Relaxed surfaces of OSiBa3 (Pnma)

Miller indices refer to the conventional cell with roughly a = 7.6 Å, b = 10.7 Å, c = 7.5 Å. A slab's termination, or an adsorbate's site, needn't be the most stable one. Unless it was free, the lattice is the bulk crystal's, which may come from another functional.

A (100) slab (24 Ba, 8 O and 8 Si atoms), relaxed in r2SCAN:
40
Lattice="7.5386 0 0 0 10.7481 0 0 0 30.5205" pbc="T T F"
Ba 5.196 5.469 8.191
Ba 5.196 10.653 8.191
Ba 0.468 8.061 9.404
O 7.285 5.488 9.596
O 7.285 10.634 9.596
Si 4.098 2.687 9.738
Ba 7.404 2.687 9.689
Si 3.928 8.061 9.884
Ba 2.182 0.273 11.06
Ba 2.182 5.101 11.06
Ba 5.955 5.725 11.841
Ba 5.955 10.397 11.841
Si 0.161 2.687 13.045
O 3.689 5.378 13.335
Ba 3.256 8.061 13.283
O 3.689 10.745 13.335
Ba 4.257 2.687 13.357
Si 7.523 8.061 13.631
Ba 1.611 0.397 14.935
Ba 1.611 4.977 14.935
Ba 5.38 5.771 15.586
Ba 5.38 10.351 15.586
Si 3.754 2.687 16.889
O 7.458 0.004 17.185
Ba 7.025 2.687 17.238
O 7.458 5.371 17.185
Ba 0.488 8.061 17.163
Si 3.931 8.061 17.476
Ba 2.186 0.351 18.679
Ba 2.186 5.023 18.679
Ba 5.951 5.647 19.46
Ba 5.951 10.475 19.46
Si 0.159 2.687 20.636
Si 0.329 8.061 20.782
Ba 3.635 8.061 20.832
O 3.516 0.114 20.925
O 3.516 5.26 20.925
Ba 4.238 2.687 21.116
Ba 1.427 0.095 22.33
Ba 1.427 5.279 22.33

A (001) slab (24 Ba, 8 O and 8 Si atoms), relaxed in r2SCAN with the first 16 atoms held:
40
Lattice="7.6313 0 0 0 10.7481 0 0 0 30.3336" pbc="T T F"
Ba 7.506 2.687 12.724
Si 3.566 8.061 13.205
O 0 0 13.282
O 0 5.374 13.282
Si 4.065 2.687 13.359
Ba 0.125 8.061 13.84
Ba 2.179 0.416 14.895
Ba 2.179 4.958 14.895
Ba 5.995 0.416 15.439
Ba 5.995 4.958 15.439
Ba 3.941 8.061 16.494
Si 0.25 2.687 16.975
O 3.816 0 17.051
O 3.816 5.374 17.051
Si 7.382 8.061 17.128
Ba 3.69 2.687 17.609
Ba 6.179 0.07 8.118
Ba 6.179 5.304 8.118
Ba 3.685 8.061 9.234
Si 7.455 2.687 9.573
O 4.081 5.429 9.564
O 4.081 10.693 9.564
Si 7.298 8.061 9.718
Ba 3.732 2.687 9.832
Ba 1.591 5.636 11.036
Ba 1.591 10.486 11.036
Ba 5.415 5.715 11.794
Ba 5.415 10.407 11.794
Ba 1.599 5.715 18.539
Ba 1.599 10.407 18.539
Ba 5.406 5.636 19.298
Ba 5.406 10.486 19.298
Ba 7.548 2.687 20.502
Si 3.482 8.061 20.615
Si 3.639 2.687 20.76
O 0.265 5.429 20.77
O 0.265 10.693 20.77
Ba 7.501 8.061 21.099
Ba 2.363 0.07 22.215
Ba 2.363 5.304 22.215

A (120) slab (36 Ba, 12 O and 12 Si atoms), relaxed in r2SCAN:
60
Lattice="7.5386 0 0 0 18.6673 0 0 0 28.6132" pbc="T T F"
Ba 1.089 16.861 8.047
Ba 6.357 7.616 8.12
Ba 3.281 5.034 9.016
Ba 4.239 14.365 8.981
Ba 1.875 11.107 9.083
O 7.496 0.015 9.154
O 0.123 9.371 9.156
Si 7.494 13.943 9.155
Ba 5.837 1.907 9.343
Si 0.019 4.778 9.318
Ba 1.838 1.387 10.231
Ba 5.892 10.918 10.276
O 3.768 3.275 10.841
O 3.735 12.566 10.812
Si 3.42 17.128 10.77
Si 4.143 7.945 10.872
Ba 0.826 7.839 11.101
Ba 6.727 17.234 11.136
Ba 1.729 14.112 11.803
Ba 5.561 5.009 11.981
Ba 1.655 4.334 12.44
Ba 5.564 13.882 12.571
Ba 3.223 10.812 12.95
Ba 4.323 1.651 13.134
Si 0.028 1.486 13.15
Si 7.501 11.084 13.286
O 0.069 6.261 13.387
O 7.462 15.579 13.359
Ba 2.016 17.281 13.745
Ba 5.831 8.228 13.873
Ba 2.062 7.422 14.74
Ba 5.785 17.037 14.868
O 3.838 9.389 15.226
O 3.693 0.071 15.254
Si 3.731 4.566 15.327
Ba 0.554 13.998 15.479
Si 3.797 14.164 15.463
Ba 6.993 4.838 15.663
Ba 1.795 1.768 16.042
Ba 5.424 11.316 16.173
Ba 1.792 10.641 16.632
Ba 5.498 1.537 16.81
Ba 4.595 7.811 17.512
Ba 2.958 17.083 17.477
Si 0.374 7.705 17.741
O 7.504 3.084 17.801
O 7.538 12.374 17.773
Si 7.189 17.189 17.843
Ba 2.123 4.731 18.337
Ba 5.608 14.263 18.382
Si 3.788 10.871 19.295
Ba 2.068 13.743 19.27
Si 3.725 1.706 19.458
Ba 5.645 4.543 19.531
O 3.892 6.278 19.458
O 3.727 15.635 19.459
Ba 0.469 1.285 19.632
Ba 7.05 10.616 19.597
Ba 2.588 8.033 20.493
Ba 4.858 17.456 20.566
